Relaxed structures: I4/mcm W5Si3(100) on 4H SiC(10-10)

2 cells of W5Si3(100) on 3 of SiC(10-10), with [010] along [1-210]; the film is strained by +2.1% and −3.9% in the plane and +0.9% along its normal. The learned potential PET-MAD placed the film on the substrate, for up to three pairs of terminations. DFT then relaxed up to 6 Å on each side of the interface, with the rest of the substrate held and the rest of the film rigid, and the same atoms of each slab alone.

The strained slab of I4/mcm W5Si3(100) alone (36 Si and 60 W atoms), relaxed in r2SCAN+rVV10:
96
Lattice="9.2219 0 0 0 10.0628 0 0 0 28" pbc="T T F"
W 3.773 1.034 6.826
W 5.124 3.55 6.827
W 3.773 6.065 6.826
W 5.124 8.581 6.827
Si 6.183 1.033 7.396
Si 2.713 3.547 7.394
Si 6.183 6.064 7.396
Si 2.713 8.578 7.394
W 1.946 1.033 8.518
W 6.95 3.549 8.519
W 1.946 6.064 8.518
W 6.95 8.58 8.519
Si 9.059 2.29 8.86
Si 9.06 4.806 8.859
Si 9.059 7.322 8.86
Si 9.06 9.837 8.859
W 4.449 2.29 9.176
W 4.448 4.805 9.176
W 4.449 7.321 9.176
W 4.448 9.837 9.176
W 7 1.033 9.888
W 1.897 3.548 9.888
W 7 6.064 9.888
W 1.897 8.579 9.888
Si 2.89 1.031 10.811
Si 6.007 3.549 10.812
Si 2.89 6.063 10.811
Si 6.007 8.58 10.812
W 0.454 1.032 11.248
W 8.443 3.549 11.249
W 0.454 6.064 11.248
W 8.443 8.58 11.249
W 5.147 1.032 11.838
W 3.749 3.547 11.838
W 5.147 6.063 11.838
W 3.749 8.579 11.838
Si 7.517 1.032 12.386
Si 1.38 3.542 12.386
Si 7.517 6.063 12.386
Si 1.38 8.573 12.386
W 2.384 1.028 13.243
W 6.511 3.553 13.246
W 2.384 6.059 13.243
W 6.511 8.584 13.246
Si 4.447 2.288 13.995
W 9.057 2.288 14
Si 4.446 4.803 13.998
W 9.063 4.805 13.996
Si 4.447 7.319 13.995
W 9.057 7.32 14
Si 4.446 9.835 13.998
W 9.063 9.837 13.996
W 6.509 1.033 14.749
W 6.509 6.064 14.749
W 2.385 3.542 14.754
W 2.385 8.574 14.754
Si 1.39 1.025 15.603
Si 7.508 3.554 15.602
Si 1.39 6.056 15.603
Si 7.508 8.586 15.602
W 3.759 1.031 16.131
W 5.137 3.546 16.128
W 3.759 6.062 16.131
W 5.137 8.578 16.128
W 8.442 1.03 16.756
W 0.455 3.547 16.759
W 8.442 6.061 16.756
W 0.455 8.579 16.759
Si 6.022 1.03 17.161
Si 2.877 3.541 17.166
Si 6.022 6.062 17.161
Si 2.877 8.572 17.166
W 1.872 1.03 18.068
W 7.027 3.546 18.069
W 1.872 6.061 18.068
W 7.027 8.577 18.069
W 4.453 2.289 18.765
W 4.45 4.804 18.764
W 4.453 7.321 18.765
W 4.45 9.835 18.764
Si 9.061 2.285 19.148
Si 9.061 7.316 19.148
Si 9.063 4.802 19.152
Si 9.063 9.833 19.152
W 6.927 1.026 19.469
W 1.976 3.542 19.477
W 6.927 6.057 19.469
W 1.976 8.573 19.477
Si 2.668 1.025 20.489
Si 6.233 3.541 20.485
Si 2.668 6.056 20.489
Si 6.233 8.573 20.485
W 5.052 1.039 21.17
W 3.857 3.553 21.173
W 5.052 6.071 21.17
W 3.857 8.585 21.173
